Relaxed surfaces of AuCd16Ge8Si8P31 (P1)

Miller indices refer to the conventional cell with roughly a = 11.5 Å, b = 11.5 Å, c = 10.7 Å, alpha = 90.0°, beta = 90.0°, gamma = 90.0°. A slab's termination, or an adsorbate's site, needn't be the most stable one. Unless it was free, the lattice is the bulk crystal's, which may come from another functional.

A (1-10) slab (2 Au, 32 Cd, 16 Ge, 62 P and 16 Si atoms), relaxed in r2SCAN with the first 59 atoms held:
128
Lattice="10.7303 0 0 0.2045 16.1802 0 0 0 29.2037" pbc="T T F"
P 9.271 4.161 11.447
Si 8.146 6.091 11.413
Cd 8.337 10.16 11.439
Cd 8.038 1.95 11.464
Si 2.751 2.059 11.482
Si 2.881 10.168 11.463
Cd 2.946 14.219 11.485
Si 8.337 14.173 11.48
P 4.079 0.233 11.632
P 9.671 12.357 11.558
P 4.156 8.322 11.674
Ge 10.69 4.122 13.25
P 1.418 2.244 13.276
P 6.926 6.271 13.301
P 1.636 10.292 13.334
P 7.025 14.342 13.32
Cd 0.11 0.059 13.481
Ge 5.443 0.052 13.526
Cd 5.528 4.125 13.524
Cd 0.17 8.199 13.452
Ge 5.631 8.199 13.513
Ge 0.277 12.189 13.477
Cd 5.632 12.198 13.493
P 7.033 10.062 13.637
P 6.83 1.923 13.714
P 1.66 14.071 13.697
Au 1.58 5.789 13.917
P 9.507 3.878 15.286
P 9.635 12.011 15.348
P 4.243 16.126 15.388
Si 8.182 2.074 15.526
Cd 2.8 2.245 15.458
Cd 8.265 6.106 15.504
P 4.445 8.149 15.504
Cd 2.98 10.233 15.529
Si 8.326 10.18 15.489
Cd 8.354 14.232 15.515
Si 2.978 14.255 15.526
Si 3.113 6.382 15.565
P 9.492 0.24 15.657
P 4.228 4.406 15.709
P 9.619 8.31 15.667
P 4.291 12.434 15.667
P 7.035 10.377 17.327
P 6.924 2.212 17.397
Cd 0.239 4.194 17.402
P 1.688 6.333 17.351
P 1.68 14.37 17.369
Ge 0.168 0.111 17.522
Cd 5.435 0.131 17.534
Cd 0.27 12.228 17.506
Ge 5.607 4.133 17.573
Ge 0.298 8.186 17.552
Ge 5.664 12.26 17.552
P 1.563 1.995 17.724
Cd 5.757 8.204 17.661
P 1.662 10.086 17.726
P 7.013 14.167 17.698
P 7.022 5.997 17.755
P 9.542 3.871 6.951
P 4.246 7.928 6.989
P 9.657 11.964 6.975
P 4.392 16.013 6.978
P 9.595 0.304 7.449
P 4.295 4.346 7.442
P 9.723 8.381 7.44
P 4.438 12.437 7.455
Cd 3.15 2.02 7.747
Cd 8.534 6.067 7.729
Cd 3.255 10.139 7.751
Cd 8.648 14.165 7.752
Si 8.526 2.231 7.876
Si 3.24 6.268 7.884
Si 8.67 10.306 7.897
Si 3.38 14.369 7.888
P 6.747 2.129 9.19
P 1.486 6.158 9.242
P 1.62 14.286 9.234
Cd 10.727 4.02 9.301
P 6.913 10.21 9.252
Cd 0.186 12.136 9.269
Ge 0.087 0.041 9.419
Ge 5.472 4.095 9.434
Ge 0.204 8.11 9.409
Cd 5.395 8.103 9.364
Ge 5.623 12.166 9.446
Cd 5.537 16.144 9.357
P 1.453 1.935 9.644
P 6.817 6.006 9.614
P 1.559 10.009 9.656
P 6.988 14.054 9.681
P 9.573 7.875 11.31
P 4.237 11.984 11.339
P 9.659 16.008 11.33
P 4.115 3.883 11.377
Cd 2.87 6.116 11.457
P 4.209 3.982 19.431
P 9.644 8.017 19.42
P 4.29 12.037 19.449
P 9.701 16.052 19.375
Cd 3.039 14.245 19.539
Si 8.364 14.195 19.546
Si 2.885 2.159 19.576
Si 8.337 6.172 19.595
Si 2.905 10.229 19.625
Cd 8.31 10.215 19.61
Cd 8.225 2.092 19.66
P 9.606 4.29 19.656
Cd 2.867 6.162 19.69
P 4.23 8.36 19.748
P 9.684 12.384 19.669
P 4.126 0.272 19.766
Cd 0.54 0.25 21.105
Ge 5.987 0.302 21.127
Ge 0.643 4.363 21.123
Ge 6.073 8.392 21.135
Cd 6.098 12.175 21.243
Cd 5.984 4.116 21.256
Cd 0.667 8.163 21.301
P 1.821 2.389 21.548
P 7.2 6.384 21.519
P 1.799 10.458 21.543
P 7.283 14.47 21.497
Ge 10.795 12.113 21.757
Au 1.67 14.007 21.886
P 7.085 1.982 22.04
P 7.207 10.058 22.028
P 1.734 6.011 22.085

A (1-10) slab (2 Au, 32 Cd, 16 Ge, 62 P and 16 Si atoms), relaxed in r2SCAN with the first 55 atoms held:
128
Lattice="10.7303 0 0 0.2045 16.1802 0 0 0 28.9968" pbc="T T F"
Cd 0.061 4.067 11.446
Ge 0.088 0.026 11.492
Ge 5.454 4.1 11.492
Ge 0.163 8.13 11.462
Cd 5.429 8.15 11.475
Ge 5.601 12.152 11.513
Cd 5.547 0.043 11.602
P 6.803 6.006 11.639
P 1.452 1.926 11.666
P 1.557 10.015 11.664
P 7.016 14.016 11.695
P 4.097 3.89 13.418
Si 8.146 6.091 13.45
P 9.554 7.88 13.358
P 4.22 11.986 13.393
P 9.643 16.01 13.375
Cd 8.038 1.95 13.501
Si 2.751 2.059 13.518
P 9.271 4.161 13.484
Cd 2.871 6.141 13.456
Si 2.881 10.168 13.5
Cd 8.337 10.16 13.475
Cd 2.946 14.219 13.522
Si 8.337 14.173 13.516
P 9.671 12.357 13.594
P 4.079 0.233 13.669
P 4.156 8.322 13.711
P 1.418 2.244 15.313
Ge 10.69 4.122 15.286
P 6.926 6.271 15.337
P 1.636 10.292 15.37
P 7.025 14.342 15.357
Cd 0.11 0.059 15.518
Cd 0.17 8.199 15.489
Ge 5.631 8.199 15.549
Ge 0.277 12.189 15.513
Cd 5.632 12.198 15.529
Ge 5.443 0.052 15.563
Cd 5.528 4.125 15.56
P 7.033 10.062 15.674
P 1.66 14.071 15.733
P 6.83 1.923 15.75
Au 1.58 5.789 15.954
P 9.507 3.878 17.323
P 9.635 12.011 17.385
P 4.243 16.126 17.424
Cd 2.8 2.245 17.495
Cd 8.265 6.106 17.541
P 4.445 8.149 17.54
Si 8.326 10.18 17.525
Si 8.182 2.074 17.563
Si 3.113 6.382 17.601
Cd 2.98 10.233 17.565
Cd 8.354 14.232 17.552
Si 2.978 14.255 17.562
P 1.607 10.228 6.902
P 1.696 2.217 6.966
P 6.972 6.237 6.977
P 7.097 14.302 6.956
Ge 0.189 11.914 7.337
P 7.055 1.817 7.465
P 1.707 5.864 7.502
P 7.07 9.889 7.538
Au 1.543 13.908 7.732
Cd 0.322 0.37 7.842
Cd 5.87 4.11 7.761
Cd 0.529 8.15 7.775
Cd 5.955 12.208 7.806
Ge 0.562 3.891 7.887
Ge 5.894 7.917 7.919
Ge 6.103 16.023 7.901
P 9.435 3.904 9.24
P 9.517 11.908 9.248
P 4.049 8.018 9.288
Cd 2.671 10.284 9.284
Si 8.134 2.038 9.411
Cd 2.765 2.113 9.412
Si 2.817 6.108 9.44
Cd 8.098 6.131 9.371
Cd 8.211 14.109 9.355
P 4.377 16.147 9.406
Si 8.195 10.109 9.467
Si 3.044 14.34 9.485
P 4.115 4.273 9.609
P 9.499 8.265 9.611
P 4.187 12.382 9.627
P 9.371 0.137 9.66
P 6.835 2.218 11.259
P 1.498 6.213 11.291
P 6.922 10.232 11.337
P 1.681 14.347 11.298
Cd 0.24 12.219 11.371
P 9.497 0.238 17.688
P 4.232 4.406 17.743
P 9.628 8.309 17.696
P 4.31 12.432 17.701
P 1.654 6.311 19.339
P 6.897 2.198 19.399
P 7.078 10.362 19.379
P 1.674 14.358 19.377
Cd 0.148 4.223 19.541
Ge 0.159 0.095 19.581
Ge 5.6 4.123 19.631
Ge 0.304 8.177 19.6
Ge 5.7 12.237 19.598
Cd 5.379 0.15 19.678
Cd 0.198 12.288 19.66
P 1.506 2.026 19.759
P 6.961 6.049 19.813
Cd 5.673 8.275 19.831
P 1.615 10.126 19.784
P 7.019 14.178 19.791
Si 3.259 1.936 21.115
Si 8.754 5.977 21.113
Si 3.388 10.023 21.117
Si 8.801 14.095 21.119
Cd 8.639 2.17 21.254
Cd 3.262 6.173 21.313
Cd 8.756 10.263 21.293
Cd 3.367 14.271 21.281
P 4.363 3.835 21.594
P 9.822 7.903 21.568
P 4.491 11.928 21.567
P 9.908 15.996 21.569
P 4.217 0.267 22.047
P 9.786 4.318 21.964
P 9.797 12.445 22.043
P 4.326 8.356 22.071

A (110) slab (2 Au, 32 Cd, 16 Ge, 62 P and 16 Si atoms), relaxed in r2SCAN with the first 55 atoms held:
128
Lattice="10.7303 0 0 0.2155 16.1931 0 0 0 29.0248" pbc="T T F"
Cd 2.566 1.919 11.428
Si 7.911 1.878 11.481
Si 2.546 5.968 11.477
Si 7.977 10.012 11.497
Si 2.682 14.046 11.458
Cd 8.138 14.021 11.466
P 6.619 0.026 11.583
P 1.247 4.114 11.594
Cd 7.834 5.949 11.586
P 6.626 8.199 11.633
P 1.358 12.209 11.595
P 3.875 6.102 13.305
P 9.287 10.127 13.332
P 3.957 14.241 13.306
P 9.204 2.04 13.352
Cd 10.701 16.017 13.444
Ge 5.432 16.078 13.444
P 4.031 1.876 13.512
Ge 10.614 3.924 13.493
Cd 5.343 4.034 13.476
Cd 10.636 7.95 13.495
Ge 5.238 7.994 13.502
Cd 5.23 12.003 13.458
Ge 10.694 11.99 13.478
P 3.834 9.855 13.624
P 9.234 5.805 13.705
P 9.355 13.884 13.745
Si 2.699 1.921 15.28
P 1.273 3.707 15.344
P 6.616 7.772 15.39
P 1.271 11.821 15.397
P 6.727 15.849 15.371
Cd 2.537 5.936 15.497
Si 7.928 5.931 15.543
Si 2.569 9.977 15.497
Cd 7.945 9.966 15.52
Cd 2.672 13.967 15.485
Si 7.947 13.96 15.535
Cd 7.85 1.858 15.555
P 6.604 12.149 15.603
P 6.607 4.108 15.684
P 1.251 8.146 15.664
Au 1.165 0.269 15.858
P 3.813 2.048 17.257
P 3.882 10.102 17.318
P 9.262 5.993 17.36
Cd 10.555 3.739 17.483
Ge 5.192 3.91 17.546
Cd 5.223 7.926 17.535
Ge 10.598 7.91 17.544
Cd 10.592 11.939 17.541
Ge 5.255 11.986 17.509
P 9.072 13.978 17.465
Ge 10.491 15.78 17.519
Cd 5.329 16.054 17.519
P 1.346 11.985 6.898
P 0.991 3.722 6.971
P 6.551 7.811 6.96
P 6.673 15.894 6.992
P 0.982 0.195 7.444
P 6.349 4.213 7.392
Si 2.611 10.349 7.493
P 6.577 12.334 7.48
Cd 7.498 1.894 7.736
Au 1.408 8.374 7.672
Cd 7.629 9.963 7.803
Cd 2.372 14.108 7.752
Si 2.056 2.094 7.885
Cd 2.261 5.641 7.871
Si 7.449 6.108 7.889
Si 7.673 14.241 7.909
P 3.855 2.027 9.173
P 4.046 10.227 9.214
P 9.455 14.098 9.22
P 9.1 5.94 9.336
Cd 5.387 8.033 9.316
Cd 0.16 11.884 9.257
Cd 5.501 16.056 9.348
Ge 5.215 3.943 9.402
Cd 10.598 3.862 9.386
Ge 10.523 7.777 9.401
Ge 10.745 16.061 9.431
Ge 5.395 12.091 9.468
P 9.189 1.757 9.653
P 3.934 5.906 9.699
P 9.343 9.822 9.677
P 4.034 13.978 9.673
P 6.605 3.716 11.29
P 1.202 7.76 11.306
P 1.41 15.913 11.329
Cd 2.581 9.93 11.363
P 6.725 11.886 11.381
P 3.809 5.79 17.718
P 9.207 9.783 17.733
P 3.889 13.912 17.726
P 9.091 1.621 17.774
P 6.532 3.72 19.439
P 1.225 7.749 19.414
P 6.56 11.744 19.419
P 1.242 15.804 19.36
Cd 2.458 1.75 19.506
Si 7.792 1.856 19.612
Si 2.499 5.893 19.569
Cd 2.625 9.884 19.624
Si 7.895 9.928 19.584
Si 2.558 14.002 19.582
P 1.205 4.016 19.681
Cd 7.973 5.836 19.65
P 6.626 8.043 19.72
P 1.299 12.105 19.701
P 6.696 16.178 19.738
Cd 7.897 13.899 19.791
Ge 4.628 0.016 21.103
Ge 10.126 4.055 21.107
Ge 4.786 8.085 21.115
Ge 10.204 12.157 21.108
Cd 4.724 3.792 21.221
Cd 10.2 7.874 21.254
Cd 4.809 11.887 21.259
Cd 10.305 15.979 21.266
P 8.94 2.087 21.531
P 3.608 6.11 21.505
P 9.027 10.18 21.504
P 3.702 14.212 21.498
P 3.513 1.707 21.956
P 3.704 9.766 22.045
P 9.086 5.756 22.053
P 9.184 13.858 22.074

A (101) slab (2 Au, 32 Cd, 16 Ge, 62 P and 16 Si atoms), relaxed in r2SCAN with the first 48 atoms held:
128
Lattice="11.4973 0 0 -0.1868 15.6477 0 0 0 28.6855" pbc="T T F"
P 4.147 1.273 11.498
P 9.903 1.333 11.561
Ge 2.842 5.27 13.005
P 1.603 3.266 13.235
P 0.894 11.09 13.242
P 6.659 11.157 13.221
Cd 2.567 13.052 13.187
P 1.16 15.194 13.181
P 6.907 15.225 13.154
Si 2.738 1.322 13.272
Si 8.486 1.358 13.314
P 7.258 3.254 13.294
Ge 8.419 5.288 13.304
Cd 2.645 9.245 13.258
Cd 8.342 9.221 13.284
Cd 8.333 13.099 13.276
P 6.923 7.089 13.444
Au 1.159 6.869 13.682
P 4.13 5.309 15.003
P 9.851 5.412 15.131
P 3.925 1.226 15.191
P 9.695 1.316 15.216
Cd 5.56 3.203 15.224
Cd 11.359 3.315 15.153
Si 5.501 7.072 15.208
P 4.247 8.97 15.24
Ge 5.429 11.018 15.206
Cd 5.415 14.926 15.223
Si 11.048 7.352 15.293
Ge 11.157 11.072 15.253
P 3.948 12.827 15.32
Cd 11.176 15.005 15.27
P 9.812 9.188 15.365
P 9.721 12.907 15.417
P 1.154 11.099 17.044
P 6.899 11.127 17.024
Cd 2.568 5.109 17.051
P 0.831 7.044 17.146
P 6.667 6.983 17.146
Si 2.589 12.837 17.12
Ge 2.677 1.145 17.168
Ge 8.439 1.139 17.187
Cd 8.352 5.037 17.181
Cd 2.546 8.942 17.189
Si 8.31 12.878 17.184
P 1.358 14.752 17.222
P 7.085 14.772 17.169
Cd 8.23 8.98 17.322
P 3.962 13.789 7
P 9.713 13.781 7.012
P 4.364 1.679 7.25
P 10.111 1.672 7.236
P 3.635 9.53 7.172
P 9.431 9.529 7.185
P 3.97 5.371 7.415
P 9.742 5.403 7.517
Cd 5.021 11.571 7.732
Cd 10.791 11.579 7.746
Cd 5.184 7.639 7.778
Cd 10.984 7.66 7.834
Si 5.034 15.387 7.902
Si 10.778 15.387 7.907
Ge 5.295 3.611 8.032
Ge 11.033 3.599 8.043
P 7.196 3.699 9.233
Ge 8.461 9.43 9.248
Cd 2.621 13.336 9.225
Cd 8.392 13.311 9.247
Cd 2.754 1.583 9.33
P 1.382 3.719 9.315
Si 2.75 5.538 9.299
P 7.217 7.431 9.315
Ge 2.715 9.44 9.257
Cd 8.549 1.55 9.356
Si 8.473 5.576 9.363
P 1.506 7.419 9.407
P 0.908 15.301 9.403
P 6.679 15.285 9.378
P 1.161 11.229 9.513
P 6.908 11.219 9.486
P 4.095 5.282 11.08
P 4.099 9.47 11.173
P 9.814 9.514 11.212
Cd 5.685 3.301 11.314
P 9.662 5.424 11.312
Cd 5.575 7.367 11.291
Cd 11.286 7.427 11.3
Si 5.51 11.238 11.286
Si 11.248 11.255 11.3
P 4.249 13.123 11.257
P 9.991 13.147 11.309
Cd 11.337 3.452 11.414
Ge 5.448 15.12 11.363
Ge 11.186 15.149 11.4
P 1.153 2.937 17.351
P 6.915 2.918 17.35
P 4.22 1.138 18.966
P 3.736 12.739 19.047
P 9.849 1.202 19.071
P 4.229 4.81 19.052
Ge 5.41 6.797 19.135
Cd 5.413 10.839 19.145
P 9.532 12.716 19.075
Cd 11.123 14.766 19.115
Si 5.574 2.955 19.207
Si 11.292 2.957 19.209
P 9.991 4.828 19.161
Ge 11.19 6.808 19.187
Cd 11.282 10.829 19.221
Cd 5.464 14.612 19.198
P 4.025 8.692 19.279
P 9.809 8.717 19.354
Si 2.212 8.78 20.504
Si 7.956 8.753 20.472
Cd 2.335 1.221 20.602
Cd 2.251 4.771 20.642
Cd 7.892 0.851 20.747
Cd 7.972 4.741 20.699
Ge 7.855 12.619 20.654
P 6.764 7.001 21.034
P 1.043 6.999 21.074
P 6.415 2.85 21.232
P 1.363 10.615 21.245
Ge 2.838 12.515 21.211
P 0.646 2.888 21.261
P 6.997 10.577 21.258
Au 1.19 14.366 21.317
P 6.714 14.282 21.528

A (011) slab (2 Au, 32 Cd, 16 Ge, 62 P and 16 Si atoms), relaxed in r2SCAN with the first 61 atoms held:
128
Lattice="11.3958 0 0 -0.0144 15.8692 0 0 0 28.361" pbc="T T F"
P 10.14 14.413 11.247
Ge 5.736 0.548 11.272
Ge 11.392 0.53 11.274
Cd 5.702 4.486 11.291
Cd 11.38 4.455 11.305
Cd 11.334 8.497 11.273
Si 5.721 12.468 11.295
Si 11.368 12.521 11.299
P 4.54 14.401 11.27
P 4.022 6.425 11.393
P 9.778 6.469 11.368
Cd 5.563 8.499 11.366
P 4.282 10.748 11.489
P 10.045 10.675 11.488
P 1.356 12.721 13.043
P 7.106 12.443 13.078
Si 8.537 6.628 13.238
Au 1.966 8.529 13.248
P 7.34 8.555 13.245
Ge 2.664 10.844 13.215
Cd 8.544 14.567 13.246
Cd 2.923 14.701 13.223
P 1.162 0.668 13.298
P 6.921 0.676 13.295
Cd 2.928 2.498 13.274
Cd 8.552 2.652 13.251
Si 2.72 6.327 13.269
Ge 8.522 10.59 13.256
P 1.434 4.53 13.398
P 7.183 4.823 13.37
P 4.213 6.503 14.974
P 9.987 6.592 14.963
Cd 5.555 8.728 15.119
Si 5.733 0.797 15.221
Si 11.391 0.817 15.222
P 4.549 2.715 15.226
P 10.158 2.712 15.242
Ge 5.73 4.743 15.201
Ge 11.38 4.702 15.199
Cd 11.34 8.731 15.224
P 4.005 10.792 15.177
P 9.766 10.755 15.217
Cd 5.688 12.715 15.2
Cd 11.37 12.76 15.178
P 4.326 14.891 15.337
P 9.989 14.912 15.342
P 1.438 0.798 16.987
P 7.067 0.772 17.039
Cd 2.86 6.865 17.114
Cd 8.52 6.942 17.055
Si 2.861 10.884 17.104
Si 8.538 10.859 17.108
P 1.638 12.791 17.128
P 7.367 12.794 17.131
Cd 2.874 2.949 17.165
Cd 8.528 2.883 17.206
P 1.191 4.91 17.184
P 6.958 4.914 17.182
P 7.124 9.093 17.176
Ge 2.851 14.799 17.154
Ge 8.534 14.829 17.157
P 9.884 13.894 6.909
P 4.173 13.862 6.959
P 3.791 2.287 7.232
P 9.507 2.289 7.21
P 4.44 10.118 7.232
P 10.135 10.134 7.227
P 4.17 6.534 7.465
P 9.878 6.559 7.461
Cd 5.21 0.237 7.709
Cd 10.941 0.252 7.708
Cd 5.323 4.206 7.777
Cd 11.02 4.213 7.768
Ge 5.287 12.181 7.84
Ge 10.968 12.216 7.824
Si 5.363 8.285 8.048
Si 11.065 8.312 8.052
Si 2.902 2.374 9.241
Si 8.609 2.381 9.216
Cd 2.902 14.323 9.243
Cd 8.582 14.356 9.177
P 1.63 4.29 9.33
P 7.35 4.302 9.318
P 1.488 8.218 9.27
P 7.142 8.212 9.292
P 1.471 0.591 9.424
P 7.16 0.618 9.387
Ge 2.848 6.264 9.377
Ge 8.543 6.296 9.364
Cd 8.566 10.332 9.359
Cd 2.873 10.378 9.355
P 1.211 12.331 9.427
P 6.961 12.323 9.413
P 9.903 2.346 11.104
P 4.24 2.353 11.112
P 1.489 9.069 17.213
P 4.278 10.822 18.894
P 9.922 10.824 18.915
Cd 11.348 0.997 19.044
P 10.145 7.014 19.03
Si 5.724 5.104 19.073
Si -0.003 5.154 19.092
P 4.539 7.013 19.059
Ge 0.032 9.003 19.117
Ge 5.793 9.017 19.131
P 9.754 14.906 19.14
Cd 5.527 1.072 19.203
Cd 0.041 12.888 19.206
Cd 5.764 12.924 19.165
P 4.006 14.827 19.171
P 10.143 3.224 19.275
P 4.319 3.349 19.261
Ge 8.216 3.088 20.426
Si 2.207 14.674 20.528
Cd 8.194 7.208 20.649
Cd 2.552 7.311 20.584
Si 8.083 15.048 20.587
Ge 2.564 3.399 20.735
Cd 2.482 10.976 20.673
Cd 8.068 11.183 20.709
Au 1.956 1.071 20.95
P 6.97 4.93 20.94
P 1.181 5.175 20.979
P 7.264 1.147 21.203
P 0.915 9.093 21.219
P 6.681 9.131 21.234
P 7.023 13.422 21.45
P 1.336 13.056 21.552

A (10-1) slab (2 Au, 32 Cd, 16 Ge, 62 P and 16 Si atoms), relaxed in r2SCAN with the first 60 atoms held:
128
Lattice="11.4973 0 0 0.2051 15.655 0 0 0 28.4867" pbc="T T F"
P 10.209 0.328 11.224
P 4.431 0.424 11.201
P 10.122 11.893 11.23
Cd 2.968 14.128 11.24
Cd 8.557 2.302 11.29
Ge 8.624 6.188 11.307
Ge 3.048 6.484 11.271
P 9.889 8.176 11.275
Si 8.712 10.128 11.308
Si 2.99 10.189 11.262
Cd 8.734 14.041 11.292
Cd 2.773 2.437 11.354
P 4.335 4.492 11.43
P 10.056 4.37 11.541
Au 1.364 5.905 12.908
P 7.128 6.155 13.113
Ge 11.39 0.423 13.241
Ge 5.641 0.463 13.197
P 6.872 2.454 13.23
Si 5.706 4.394 13.203
Cd 5.789 8.338 13.223
P 1.759 10.203 13.18
P 7.487 10.257 13.197
Cd 5.816 12.209 13.233
P 1.036 2.458 13.292
Cd 11.504 8.365 13.254
Cd 11.577 12.166 13.315
P 1.561 14.262 13.378
P 7.308 14.292 13.407
Si 11.253 4.326 13.487
P 4.156 0.392 15
P 9.913 0.333 15.063
P 4.452 4.476 15.099
Cd 8.435 2.399 15.234
Cd 2.751 2.53 15.189
Cd 8.547 6.444 15.232
Ge 2.892 10.379 15.214
Ge 8.653 10.36 15.209
P 4.139 12.358 15.176
Si 8.7 14.239 15.195
Si 2.953 14.279 15.156
P 10.017 4.365 15.324
Cd 2.85 6.472 15.254
P 4.339 8.559 15.331
P 9.91 12.338 15.267
P 10.076 8.511 15.371
Cd 5.699 0.721 17.008
P 1.386 10.303 17.02
P 7.137 10.282 16.997
Cd 11.398 0.681 17.136
Ge 5.635 4.634 17.141
P 1.099 6.599 17.095
Si 5.695 8.544 17.136
Si 11.458 8.543 17.146
P 1.817 14.433 17.094
P 7.472 14.374 17.086
Ge 11.362 4.59 17.198
P 6.864 6.623 17.16
Cd 5.775 12.444 17.151
Cd 11.574 12.521 17.258
P 4.411 7.606 6.948
P 10.191 7.602 6.985
P 4.117 4.053 7.184
P 4.874 11.821 7.167
P 10.637 11.882 7.175
P 9.946 4.055 7.256
P 4.416 0.341 7.452
P 10.193 0.341 7.469
Cd 3.409 9.832 7.731
Cd 9.224 9.866 7.696
Si 3.299 6.016 7.824
Cd 3.362 13.737 7.763
Cd 9.097 13.768 7.784
Si 9.104 6.004 7.866
Ge 8.935 2.15 8.014
Ge 3.152 2.154 8.001
Cd 5.898 8.152 9.041
P 7.038 2.017 9.218
Cd 11.525 8.093 9.218
Ge 5.803 11.964 9.246
Si 5.67 0.19 9.308
Si 11.442 0.183 9.324
P 1.292 2.027 9.267
Cd 5.722 4.176 9.27
P 1.715 6.134 9.338
P 7.426 6.083 9.308
Ge 11.521 11.967 9.282
P 1.332 13.948 9.294
P 7.076 13.96 9.322
Cd 11.518 4.221 9.396
P 1.544 10.171 9.505
P 7.375 10.203 9.476
P 4.333 8.391 11.103
P 4.376 11.972 11.155
P 1.393 2.812 17.347
P 7.118 2.836 17.357
P 4.108 1 18.994
P 4.187 4.608 19.016
P 10.229 8.607 19.03
P 4.439 8.719 19
P 9.667 0.843 19.051
P 9.948 4.533 19.094
Cd 2.737 6.719 19.146
Cd 8.552 10.544 19.138
Ge 8.663 14.487 19.129
Ge 3.027 14.762 19.077
Si 2.775 2.821 19.172
Si 8.447 2.797 19.22
Cd 8.481 6.655 19.211
Cd 2.738 10.663 19.224
P 10.03 12.598 19.253
P 4.253 12.745 19.265
Si 6.078 12.628 20.432
Cd 6.025 1.027 20.647
Cd 0.06 1.383 20.573
Ge 0.398 8.72 20.616
Ge 6.102 8.768 20.589
Cd 0.421 4.87 20.744
Cd 6.135 4.906 20.712
Au 1.333 14.382 20.794
Si 11.42 12.571 20.973
P 7.299 14.354 21.019
P 1.922 2.84 21.235
P 7.591 2.896 21.239
P 6.979 10.791 21.249
P 1.156 10.744 21.363
P 1.532 7.035 21.471
P 7.207 7.096 21.491

A (01-1) slab (2 Au, 32 Cd, 16 Ge, 62 P and 16 Si atoms), relaxed in r2SCAN with the first 59 atoms held:
128
Lattice="11.3958 0 0 -0.0041 15.5827 0 0 0 28.6037" pbc="T T F"
Cd 2.883 5.467 11.335
P 4.019 11.269 11.289
P 9.78 11.306 11.328
Si 2.875 13.198 11.331
Cd 8.561 1.542 11.361
P 4.558 3.516 11.434
P 10.167 3.532 11.439
Cd 8.538 5.504 11.403
Ge 8.536 9.338 11.359
Si 8.553 13.2 11.356
Cd 2.938 1.554 11.516
P 4.268 14.973 11.505
P 9.935 14.967 11.518
P 7.138 13.145 13.121
P 1.516 13.2 13.155
P 6.93 1.45 13.336
P 1.171 1.452 13.343
Si 0.005 3.382 13.328
Si 5.743 3.379 13.348
Cd 11.349 7.215 13.309
Cd 5.577 7.309 13.314
Cd 5.57 11.069 13.345
Cd 11.354 11.173 13.349
Ge 0.001 15.006 13.342
Ge 5.742 15.005 13.324
Au 1.98 9.188 13.414
P 7.355 9.187 13.388
P 1.448 5.141 13.469
P 7.076 5.191 13.498
P 4.35 3.373 15.127
P 10.013 3.379 15.106
Cd 2.946 1.251 15.171
Cd 8.568 1.264 15.305
Ge 2.875 5.179 15.344
Ge 8.558 5.184 15.314
P 9.792 7.17 15.339
Si 8.551 9.047 15.31
Cd 2.874 12.93 15.34
Cd 8.534 12.877 15.26
P 10.16 14.842 15.322
P 4.559 14.864 15.335
P 4.037 7.193 15.385
P 10.001 10.765 15.464
Si 2.735 9.057 15.611
P 4.228 10.77 15.554
P 1.379 0.934 17.133
P 7.197 9.054 17.119
Cd 11.394 3.067 17.241
Si 11.388 14.764 17.213
Cd 5.712 3.086 17.288
P 1.662 5.014 17.345
P 7.391 5.018 17.342
Cd -0.002 6.969 17.344
Cd 5.716 6.957 17.312
Ge 5.745 10.876 17.325
P 1.206 12.865 17.296
P 6.972 12.863 17.292
Si 5.741 14.756 17.265
Ge -0.001 10.87 17.367
P 4.449 11.845 6.944
P 10.03 11.767 6.909
P 4.856 7.567 7.233
P 10.381 7.551 7.187
P 4.104 15.513 7.256
P 9.858 15.472 7.251
P 10.135 3.426 7.499
P 4.402 3.455 7.522
Cd 3.41 9.601 7.563
Cd 8.97 9.58 7.726
Cd 8.875 5.668 7.795
Cd 3.229 5.753 7.828
Ge 8.973 13.434 7.853
Ge 3.274 13.458 7.863
Si 3.183 1.734 8.109
Si 8.928 1.698 8.066
P 1.369 9.286 9.092
Si 11.324 7.533 9.167
Cd 11.293 11.372 9.2
P 7.115 1.77 9.257
Si 5.661 7.523 9.284
Cd 5.623 11.377 9.27
P 1.434 1.802 9.388
Ge 0.02 3.688 9.437
Ge 5.745 3.676 9.417
P 6.946 5.641 9.415
P 1.221 5.659 9.377
Cd 0.001 15.284 9.391
Cd 5.681 15.259 9.358
P 7.103 9.28 9.483
P 1.627 13.324 9.464
P 7.347 13.328 9.469
P 4.285 7.611 11.099
P 10.091 7.593 11.138
Ge 2.626 9.335 11.06
P 7.135 0.954 17.387
P 1.465 9.074 17.455
P 4.338 14.766 19.008
P 9.999 14.851 19.025
Ge 2.718 0.885 19.139
P 4.003 2.91 19.227
Ge 8.482 1.059 19.327
P 9.797 3.013 19.251
Si 2.813 4.8 19.282
Si 8.569 4.86 19.258
Cd 8.54 8.853 19.326
P 4.536 10.741 19.322
P 10.176 10.8 19.349
Cd 2.827 12.716 19.336
P 4.157 6.658 19.39
P 9.881 6.714 19.396
Cd 8.491 12.774 19.385
Cd 2.876 8.831 19.594
Ge 0.357 6.846 20.649
Ge 6.043 6.806 20.608
Cd 6.007 2.771 20.767
Si 0.437 10.693 20.82
Si 6.175 10.684 20.799
Cd 0.253 14.296 20.826
Cd 6.164 14.495 20.831
P 7.312 4.987 21.112
P 1.588 5.006 21.165
Au 1.536 1.04 21.294
P 7.583 0.923 21.419
Cd 11.233 3.006 21.382
P 6.982 8.723 21.447
P 1.188 8.762 21.609
P 1.559 12.324 21.654
P 7.236 12.311 21.661
